Relaxed structures from a DFT study of Pt on Si's site at the Lomer edge dislocation in Si (Fd-3m)

They can include metastable forms and reference structures, such as a clean host or a free molecule. Learned potentials proposed many of the starting structures, and made any amorphous part.

The defect in the dipole's cell (PtSi559, charge +2), relaxed in r2SCAN:
560
Lattice="19.118 -19.3038 -1.9265 19.1181 19.3038 1.9234 0 0 15.3992" pbc="T T T"
Si 29.317 -4.501 -0.118
Si 19.21 -17.252 0
Si 17.391 -15.853 -0.004
Si 21.221 -15.866 -0.002
Si 15.894 -11.691 -0.004
Si 19.628 -11.744 -0.003
Si 23.469 -11.728 -0.002
Si 12.127 -11.57 -0.003
Si 25.447 -10.36 -0.004
Si 10.198 -10.299 -0.001
Si 14.051 -10.301 -0.002
Si 17.781 -10.325 -0.004
Si 21.548 -10.346 -0.003
Si 8.276 -6.475 0
Si 12.112 -6.476 -0.001
Si 15.817 -6.312 -0.002
Si 19.519 -6.195 -0.002
Si 23.381 -6.167 0
Si 27.348 -5.988 -0.034
Si 31.279 -5.991 -0.03
Si 10.195 -5.235 0
Si 6.496 -5.021 0.001
Si 13.895 -5.02 -0.001
Si 17.571 -4.811 -0.002
Si 21.381 -4.802 -0.003
Si 25.261 -4.729 -0.013
Si 33.365 -4.732 -0.01
Si 9.004 -1.24 0
Si 11.383 -1.239 0
Si 5.421 -0.762 0.001
Si 14.964 -0.758 -0.001
Si 1.556 -0.708 0.001
Si 18.831 -0.705 -0.001
Si 22.702 -0.663 -0.001
Si 35.924 -0.667 -0.001
Si 26.649 -0.587 -0.04
Si 31.977 -0.59 -0.038
Si 18.854 -18.595 1.923
Si 17.583 -14.496 1.921
Si 21.401 -14.496 1.923
Si 19.531 -13.112 1.922
Si 23.398 -13.13 1.923
Si 15.825 -13.005 1.921
Si 10.195 -9.021 1.924
Si 14.047 -9.019 1.924
Si 17.779 -8.989 1.922
Si 21.546 -8.957 1.923
Si 25.45 -8.916 1.913
Si 29.312 -8.903 1.912
Si 8.267 -7.749 1.925
Si 12.128 -7.75 1.925
Si 15.892 -7.625 1.923
Si 19.622 -7.563 1.922
Si 23.461 -7.567 1.923
Si 27.38 -7.453 1.906
Si 10.194 -3.99 1.924
Si 6.589 -3.72 1.926
Si 13.797 -3.72 1.923
Si 17.375 -3.455 1.922
Si 21.204 -3.432 1.922
Si 25.154 -3.34 1.918
Si 33.472 -3.343 1.92
Si 29.314 -3.064 1.873
Si 8.508 -2.473 1.925
Si 11.88 -2.472 1.925
Si 4.992 -2.094 1.926
Si 15.394 -2.09 1.924
Si 19.191 -2.046 1.924
Si 23.05 -2.017 1.922
Si 35.577 -2.02 1.922
Si 27.047 -1.886 1.911
Si 31.58 -1.889 1.913
Si 7.943 1.902 1.925
Si 12.443 1.903 1.925
Si 3.947 2.024 1.925
Si 16.441 2.027 1.925
Si 20.299 2.055 1.926
Si 24.104 2.087 1.919
Si 34.526 2.084 1.917
Si 27.624 2.449 1.909
Si 31.005 2.447 1.908
Si 10.192 3.122 1.925
Si 6.048 3.35 1.924
Si 14.338 3.351 1.926
Si 18.287 3.441 1.927
Si 22.122 3.455 1.925
Si 25.711 3.707 1.921
Si 32.921 3.703 1.917
Si 29.316 3.965 1.912
Si 8.258 7.495 1.923
Si 12.13 7.496 1.923
Si 16.037 7.577 1.925
Si 19.88 7.563 1.926
Si 23.615 7.616 1.924
Si 27.382 7.736 1.921
Si 10.193 8.941 1.921
Si 14.058 8.944 1.924
Si 17.958 8.959 1.925
Si 21.728 8.982 1.926
Si 25.462 9.005 1.924
Si 23.689 12.993 1.926
Si 16.127 13.135 1.927
Si 19.988 13.108 1.927
Si 18.126 14.499 1.925
Si 21.937 14.49 1.925
Si 19.207 -17.253 3.848
Si 17.391 -15.851 3.847
Si 21.221 -15.866 3.847
Si 15.894 -11.693 3.847
Si 19.628 -11.746 3.847
Si 23.473 -11.724 3.845
Si 12.125 -11.576 3.848
Si 25.453 -10.352 3.844
Si 10.199 -10.302 3.849
Si 14.049 -10.306 3.848
Si 17.781 -10.326 3.847
Si 21.548 -10.347 3.848
Si 8.276 -6.474 3.85
Si 12.113 -6.475 3.848
Si 15.82 -6.311 3.847
Si 19.524 -6.193 3.846
Si 23.391 -6.163 3.847
Si 27.348 -6.022 3.84
Si 31.277 -6.023 3.841
Si 10.196 -5.235 3.849
Si 13.897 -5.02 3.848
Si 17.576 -4.811 3.847
Si 21.39 -4.803 3.847
Si 25.282 -4.734 3.844
Si 33.344 -4.736 3.846
Si 29.313 -4.569 3.821
Si 9.003 -1.239 3.85
Si 11.383 -1.239 3.85
Si 14.967 -0.759 3.848
Si 18.837 -0.705 3.848
Si 22.714 -0.667 3.847
Si 35.913 -0.67 3.847
Si 26.66 -0.547 3.844
Si 31.97 -0.549 3.846
Si 7.548 0.553 3.85
Si 12.837 0.554 3.85
Si 3.609 0.672 3.85
Si 20.656 0.712 3.85
Si 24.53 0.762 3.848
Si 34.101 0.759 3.846
Si 28.124 1.236 3.845
Si 30.505 1.234 3.845
Si 10.194 4.584 3.849
Si 6.174 4.748 3.849
Si 14.214 4.75 3.85
Si 21.926 4.811 3.849
Si 25.611 5.009 3.845
Si 33.018 5.006 3.842
Si 29.315 5.213 3.838
Si 8.233 6.048 3.848
Si 12.154 6.048 3.849
Si 23.688 6.302 3.849
Si 27.4 6.458 3.844
Si 31.234 6.456 3.843
Si 25.461 10.287 3.849
Si 14.057 10.388 3.842
Si 16.046 11.736 3.85
Si 12.127 11.848 3.835
Si 22.128 15.846 3.85
Si 18.302 15.869 3.849
Si 20.315 17.253 3.849
Si 6.494 -5.021 3.851
Si 5.418 -0.762 3.851
Si 1.551 -0.709 3.85
Si 16.779 0.674 3.85
Si 18.106 4.812 3.851
Si 16.107 6.176 3.851
Si 19.978 6.194 3.851
Si 17.961 10.348 3.851
Si 21.73 10.317 3.851
Si 19.886 11.741 3.851
Si 23.619 11.679 3.85
Si 18.854 -18.595 5.772
Si 17.583 -14.497 5.773
Si 21.403 -14.493 5.771
Si 19.532 -13.113 5.772
Si 23.402 -13.125 5.771
Si 15.825 -13.006 5.773
Si 10.195 -9.021 5.773
Si 14.048 -9.019 5.771
Si 17.78 -8.988 5.77
Si 21.549 -8.954 5.771
Si 25.45 -8.921 5.772
Si 29.312 -8.912 5.772
Si 8.266 -7.749 5.774
Si 12.128 -7.75 5.773
Si 15.892 -7.625 5.771
Si 19.624 -7.562 5.771
Si 23.465 -7.564 5.772
Si 27.377 -7.468 5.772
Si 10.194 -3.99 5.774
Si 6.589 -3.72 5.776
Si 13.798 -3.72 5.772
Si 17.377 -3.455 5.771
Si 21.207 -3.433 5.771
Si 25.158 -3.34 5.771
Si 33.469 -3.343 5.773
Si 29.314 -3.096 5.773
Si 8.508 -2.473 5.774
Si 11.881 -2.472 5.774
Si 4.991 -2.094 5.775
Si 15.396 -2.09 5.773
Si 19.194 -2.047 5.773
Si 23.053 -2.018 5.772
Si 35.574 -2.021 5.772
Si 27.054 -1.893 5.772
Si 31.574 -1.895 5.773
Si 7.943 1.902 5.774
Si 12.443 1.904 5.774
Si 3.947 2.024 5.774
Si 16.442 2.027 5.774
Si 20.302 2.054 5.774
Si 24.104 2.092 5.773
Si 34.526 2.09 5.771
Si 27.628 2.466 5.772
Si 31.003 2.464 5.772
Si 10.192 3.123 5.774
Si 6.049 3.351 5.774
Si 14.338 3.352 5.775
Si 18.288 3.441 5.776
Si 22.123 3.456 5.775
Si 25.71 3.714 5.774
Si 32.923 3.709 5.77
Si 29.316 3.982 5.772
Si 8.259 7.499 5.771
Si 12.129 7.5 5.771
Si 16.034 7.582 5.773
Si 19.88 7.562 5.775
Si 23.616 7.614 5.775
Si 27.385 7.729 5.772
Si 10.194 8.947 5.77
Si 14.054 8.951 5.771
Si 17.959 8.958 5.775
Si 21.73 8.98 5.776
Si 25.465 9.001 5.774
Si 23.687 12.993 5.775
Si 16.117 13.139 5.774
Si 19.983 13.11 5.775
Si 18.118 14.499 5.774
Si 21.933 14.489 5.774
Si 19.21 -17.252 7.695
Si 17.391 -15.853 7.699
Si 21.222 -15.864 7.695
Si 15.895 -11.692 7.696
Si 19.629 -11.745 7.696
Si 23.473 -11.724 7.699
Si 12.127 -11.571 7.698
Si 25.452 -10.353 7.7
Si 10.199 -10.3 7.699
Si 14.052 -10.302 7.697
Si 17.781 -10.326 7.695
Si 21.549 -10.346 7.696
Si 8.275 -6.474 7.699
Si 12.113 -6.475 7.698
Si 15.82 -6.311 7.695
Si 19.524 -6.193 7.696
Si 23.391 -6.164 7.697
Si 27.348 -6.022 7.704
Si 31.277 -6.022 7.705
Si 10.195 -5.235 7.699
Si 6.494 -5.021 7.7
Si 13.897 -5.02 7.697
Si 17.575 -4.812 7.696
Si 21.39 -4.803 7.697
Si 25.281 -4.734 7.699
Si 33.344 -4.736 7.7
Si 29.312 -4.57 7.724
Si 9.003 -1.239 7.699
Si 11.383 -1.239 7.699
Si 5.418 -0.762 7.699
Si 14.967 -0.759 7.697
Si 1.551 -0.709 7.699
Si 18.837 -0.705 7.697
Si 22.714 -0.667 7.697
Si 35.913 -0.671 7.696
Si 26.66 -0.547 7.699
Si 31.969 -0.549 7.7
Si 7.548 0.552 7.699
Si 12.837 0.554 7.699
Si 3.61 0.671 7.699
Si 16.779 0.674 7.699
Si 20.656 0.712 7.699
Si 24.53 0.762 7.699
Si 34.101 0.759 7.697
Si 28.124 1.236 7.699
Si 30.505 1.234 7.699
Si 10.194 4.586 7.699
Si 6.175 4.751 7.698
Si 14.213 4.752 7.699
Si 18.104 4.813 7.7
Si 21.925 4.811 7.7
Si 25.611 5.009 7.702
Si 33.018 5.005 7.699
Si 29.315 5.213 7.705
Si 8.234 6.052 7.698
Si 12.153 6.052 7.699
Si 16.105 6.179 7.7
Si 19.978 6.194 7.7
Si 23.688 6.302 7.701
Si 27.4 6.458 7.701
Si 31.235 6.455 7.7
Si 17.959 10.35 7.699
Si 21.728 10.318 7.7
Si 25.46 10.288 7.697
Si 14.057 10.383 7.699
Si 16.042 11.739 7.699
Si 19.884 11.742 7.699
Si 23.618 11.68 7.699
Si 12.129 11.835 7.699
Si 22.126 15.845 7.699
Si 18.3 15.868 7.699
Si 20.314 17.253 7.698
Si 18.86 -18.592 9.62
Si 17.584 -14.495 9.621
Si 21.401 -14.496 9.621
Si 19.532 -13.112 9.621
Si 23.399 -13.13 9.621
Si 15.825 -13.005 9.621
Si 10.194 -9.019 9.623
Si 14.048 -9.018 9.622
Si 17.779 -8.988 9.62
Si 21.546 -8.957 9.62
Si 25.45 -8.917 9.63
Si 29.311 -8.903 9.632
Si 8.266 -7.748 9.624
Si 12.128 -7.749 9.623
Si 15.892 -7.624 9.621
Si 19.622 -7.563 9.62
Si 23.461 -7.567 9.621
Si 27.379 -7.455 9.636
Si 10.194 -3.99 9.623
Si 6.589 -3.72 9.625
Si 13.797 -3.72 9.621
Si 17.375 -3.455 9.62
Si 21.204 -3.432 9.621
Si 25.154 -3.34 9.624
Si 33.472 -3.343 9.625
Si 8.508 -2.473 9.623
Si 11.88 -2.472 9.623
Si 4.992 -2.094 9.624
Si 15.394 -2.09 9.622
Si 19.191 -2.047 9.622
Si 23.05 -2.017 9.623
Si 35.577 -2.02 9.622
Si 27.047 -1.886 9.633
Si 31.579 -1.889 9.633
Si 7.944 1.903 9.623
Si 12.443 1.904 9.623
Si 3.948 2.025 9.623
Si 16.44 2.027 9.623
Si 20.298 2.055 9.622
Si 24.103 2.087 9.627
Si 34.525 2.083 9.627
Si 27.624 2.448 9.635
Si 31.005 2.446 9.636
Si 10.193 3.123 9.623
Si 6.049 3.351 9.623
Si 14.338 3.352 9.624
Si 18.287 3.441 9.624
Si 22.122 3.455 9.625
Si 25.711 3.707 9.627
Si 32.921 3.702 9.624
Si 29.316 3.964 9.632
Si 8.259 7.499 9.626
Si 12.129 7.499 9.626
Si 16.034 7.581 9.626
Si 19.879 7.562 9.624
Si 23.615 7.616 9.624
Si 27.382 7.735 9.623
Si 10.193 8.947 9.627
Si 14.053 8.952 9.627
Si 17.958 8.959 9.624
Si 21.728 8.981 9.625
Si 25.462 9.005 9.623
Si 23.687 12.993 9.624
Si 16.117 13.139 9.624
Si 19.983 13.109 9.624
Si 18.118 14.499 9.624
Si 21.933 14.489 9.624
Si 29.314 -3.064 9.672
Si 19.208 -17.253 11.547
Si 21.221 -15.866 11.546
Si 17.392 -15.849 11.547
Si 15.894 -11.691 11.546
Si 19.628 -11.744 11.546
Si 23.47 -11.729 11.546
Si 12.127 -11.57 11.547
Si 25.447 -10.36 11.547
Si 10.198 -10.299 11.548
Si 14.051 -10.302 11.547
Si 17.781 -10.325 11.545
Si 21.548 -10.346 11.546
Si 8.276 -6.474 11.549
Si 12.112 -6.475 11.547
Si 15.818 -6.311 11.545
Si 19.519 -6.195 11.544
Si 23.381 -6.167 11.543
Si 10.195 -5.235 11.548
Si 6.495 -5.02 11.55
Si 13.895 -5.019 11.547
Si 17.571 -4.811 11.546
Si 21.381 -4.803 11.546
Si 9.004 -1.24 11.548
Si 11.383 -1.239 11.548
Si 5.42 -0.762 11.549
Si 14.964 -0.758 11.546
Si 1.555 -0.709 11.548
Si 18.831 -0.705 11.546
Si 22.701 -0.663 11.545
Si 35.924 -0.667 11.544
Si 7.549 0.553 11.548
Si 12.836 0.554 11.548
Si 3.612 0.672 11.548
Si 16.776 0.675 11.548
Si 20.649 0.715 11.547
Si 10.194 4.583 11.549
Si 6.174 4.748 11.548
Si 14.214 4.75 11.549
Si 18.106 4.811 11.549
Si 21.924 4.811 11.549
Si 25.61 5.009 11.55
Si 33.018 5.006 11.546
Si 29.314 5.22 11.549
Si 8.233 6.048 11.549
Si 12.153 6.048 11.549
Si 16.107 6.175 11.549
Si 19.977 6.195 11.55
Si 23.687 6.303 11.55
Si 27.397 6.461 11.548
Si 31.236 6.458 11.547
Si 17.961 10.348 11.548
Si 21.729 10.318 11.549
Si 25.459 10.289 11.547
Si 16.045 11.737 11.548
Si 19.885 11.741 11.549
Si 23.618 11.68 11.549
Si 22.128 15.846 11.548
Si 18.302 15.869 11.548
Si 20.316 17.253 11.547
Si 27.347 -5.99 11.576
Si 31.277 -5.991 11.578
Si 25.26 -4.729 11.555
Si 33.364 -4.732 11.556
Si 26.646 -0.585 11.582
Si 31.974 -0.592 11.586
Si 34.101 0.75 11.555
Si 24.527 0.756 11.555
Si 28.117 1.203 11.558
Si 30.507 1.2 11.558
Si 14.056 10.388 11.557
Si 12.126 11.849 11.564
Si 29.312 -4.501 11.663
Si 18.86 -18.593 13.474
Si 17.584 -14.495 13.472
Si 21.4 -14.496 13.472
Si 19.532 -13.111 13.471
Si 23.398 -13.131 13.472
Si 15.825 -13.005 13.471
Si 10.194 -9.019 13.473
Si 14.048 -9.017 13.472
Si 17.779 -8.987 13.47
Si 21.545 -8.955 13.471
Si 25.443 -8.926 13.471
Si 29.312 -8.908 13.472
Si 8.266 -7.748 13.474
Si 12.128 -7.749 13.473
Si 15.892 -7.624 13.472
Si 19.622 -7.561 13.471
Si 23.46 -7.565 13.471
Si 27.367 -7.471 13.471
Si 10.194 -3.991 13.474
Si 6.595 -3.721 13.475
Si 13.792 -3.721 13.472
Si 17.36 -3.456 13.471
Si 21.165 -3.436 13.471
Si 25.054 -3.328 13.471
Si 33.571 -3.333 13.473
Pt 29.311 -2.944 13.472
Si 8.51 -2.473 13.474
Si 11.878 -2.471 13.474
Si 5.001 -2.093 13.475
Si 15.386 -2.089 13.473
Si 19.17 -2.047 13.473
Si 22.991 -2.016 13.472
Si 27.004 -2.03 13.469
Si 31.62 -2.04 13.476
Si 35.635 -2.02 13.471
Si 7.943 1.902 13.474
Si 12.443 1.903 13.473
Si 3.947 2.024 13.473
Si 16.441 2.026 13.474
Si 20.299 2.054 13.473
Si 24.099 2.09 13.473
Si 34.529 2.087 13.471
Si 27.627 2.455 13.472
Si 31 2.453 13.471
Si 10.192 3.122 13.473
Si 6.048 3.35 13.473
Si 14.338 3.351 13.474
Si 18.288 3.441 13.475
Si 22.12 3.458 13.475
Si 25.71 3.707 13.474
Si 32.92 3.702 13.47
Si 29.315 3.974 13.472
Si 8.258 7.495 13.474
Si 12.13 7.496 13.474
Si 16.037 7.577 13.474
Si 19.879 7.562 13.475
Si 23.614 7.616 13.474
Si 27.382 7.736 13.472
Si 10.193 8.941 13.477
Si 14.058 8.945 13.475
Si 17.958 8.959 13.474
Si 21.728 8.982 13.475
Si 25.461 9.005 13.473
Si 23.688 12.993 13.473
Si 16.126 13.136 13.471
Si 19.987 13.109 13.473
Si 18.126 14.499 13.474
Si 21.936 14.49 13.474
Si 7.549 0.553 15.399
Si 12.836 0.554 15.399
Si 3.612 0.672 15.399
Si 16.776 0.675 15.4
Si 20.649 0.715 15.401
Si 24.528 0.755 15.391
Si 34.102 0.751 15.389
Si 28.119 1.203 15.386
Si 30.509 1.201 15.386
Si 10.194 4.583 15.398
Si 6.173 4.748 15.398
Si 14.214 4.749 15.399
Si 18.106 4.811 15.4
Si 21.924 4.811 15.4
Si 25.61 5.01 15.397
Si 33.018 5.006 15.393
Si 29.315 5.22 15.394
Si 8.232 6.047 15.398
Si 12.154 6.047 15.399
Si 16.107 6.175 15.399
Si 19.977 6.195 15.4
Si 23.687 6.303 15.399
Si 27.397 6.461 15.397
Si 31.236 6.459 15.395
Si 17.961 10.35 15.399
Si 21.729 10.319 15.4
Si 25.459 10.29 15.398
Si 14.063 10.378 15.399
Si 16.045 11.738 15.399
Si 19.885 11.743 15.399
Si 23.618 11.681 15.399
Si 12.138 11.832 15.399
Si 22.143 15.845 15.399
Si 18.341 15.865 15.399
Si 20.337 17.253 15.398
